Relaxed point defects in ZrS2 (P-3m1)

Each is one defect in a periodic cell, named by the atoms that it adds and removes. Nearby atoms may have rearranged, and its site needn't be the most stable one. Unless it was free, the lattice is the bulk crystal's, which may come from another functional.

Lu in place of one Zr atom (LuS36Zr17, charge -1), relaxed in r2SCAN+rVV10:
54
Lattice="11.0232 0 0 5.5116 9.5464 0 0 0 11.7226" pbc="T T T"
Lu 0.006 0.004 0.003
Zr 3.659 -0.001 0.001
Zr 9.196 3.174 0.003
Zr 3.69 6.374 0.003
Zr 11.032 6.366 0.018
S 3.686 2.125 1.445
S 7.345 2.129 1.449
S 5.519 5.295 1.448
S 9.193 5.306 1.445
S 12.863 5.301 1.443
S 11.027 8.487 1.441
S 11.029 2.202 1.463
S 7.419 8.445 1.462
S 14.639 8.45 1.464
S 1.838 1.061 4.42
S 5.512 1.059 4.418
S 9.186 1.061 4.42
S 3.673 4.244 4.418
S 7.352 4.244 4.418
S 11.023 4.245 4.424
S 5.512 7.425 4.42
S 9.189 7.424 4.422
S 12.859 7.424 4.422
Zr 0.001 0 5.861
Zr 3.675 -0.001 5.861
Zr 7.35 0 5.861
Zr 1.838 3.182 5.862
Zr 5.513 3.182 5.857
Zr 9.186 3.182 5.863
Zr 3.675 6.364 5.861
Zr 7.35 6.364 5.86
Zr 11.024 6.365 5.865
S 3.678 2.122 7.3
S 7.348 2.122 7.3
S 11.024 2.121 7.303
S 5.512 5.301 7.299
S 9.185 5.303 7.305
S 12.863 5.302 7.304
S 7.35 8.485 7.302
S 11.024 8.488 7.305
S 14.699 8.485 7.303
S 1.906 1.098 10.256
S 5.516 1.06 10.281
S 9.125 1.1 10.261
S 3.68 4.245 10.279
S 7.351 4.242 10.277
S 11.026 4.253 10.274
S 5.515 7.351 10.264
S 9.199 7.419 10.273
S 12.857 7.423 10.276
Zr 7.372 0 11.721
Zr 1.834 3.17 11.718
Zr 5.516 3.179 11.706
Zr 7.353 6.373 11.718

Lu in place of one Zr atom (LuS36Zr17, charge +1), loosely relaxed in r2SCAN+rVV10:
54
Lattice="11.0232 0 0 5.5116 9.5464 0 0 0 11.7226" pbc="T T T"
Zr 9.198 9.506 0.032
Zr 5.581 3.158 0.106
Zr 11.063 6.348 0.072
Zr 7.396 6.365 0.054
S 7.315 8.506 1.314
S 12.963 5.251 1.421
S 10.508 1.492 1.535
S 3.608 2.118 1.464
S 7.292 2.148 1.505
S 9.226 5.233 1.453
S 5.49 5.367 1.486
S 11.098 8.497 1.457
S 14.957 9.227 1.53
S 1.826 1.055 4.431
S 5.517 1.052 4.428
S 3.665 4.248 4.417
S 7.363 4.244 4.422
S 11.003 4.236 4.43
S 5.51 7.441 4.43
S 9.179 7.429 4.424
S 12.859 7.447 4.431
S 9.158 1.078 4.509
Zr 5.516 3.186 5.842
Zr 3.675 0.007 5.87
Zr 7.328 0.004 5.924
Zr 11.016 0.007 5.895
Zr 9.172 3.198 5.92
Zr 12.856 3.184 5.863
Zr 7.346 6.359 5.865
Zr 11.019 6.367 5.866
Zr 14.697 6.368 5.864
S 3.681 2.136 7.301
S 7.318 2.142 7.334
S 11.031 2.135 7.334
S 5.504 5.295 7.302
S 9.187 5.327 7.338
S 12.857 5.306 7.315
S 7.354 8.48 7.318
S 11.004 8.476 7.339
S 14.694 8.474 7.335
S 2.083 1.171 10.147
S 9.017 1.159 10.102
S 3.721 4.244 10.215
S 5.543 7.158 10.156
S 5.518 1.132 10.312
S 7.299 4.212 10.3
S 9.262 7.376 10.314
S 11.04 4.167 10.368
S 12.941 7.445 10.367
Lu 5.584 9.511 11.152
Zr 2.012 3.205 11.6
Zr 3.762 6.248 11.632
Zr 7.335 0.061 11.661
Zr 9.117 3.15 11.656
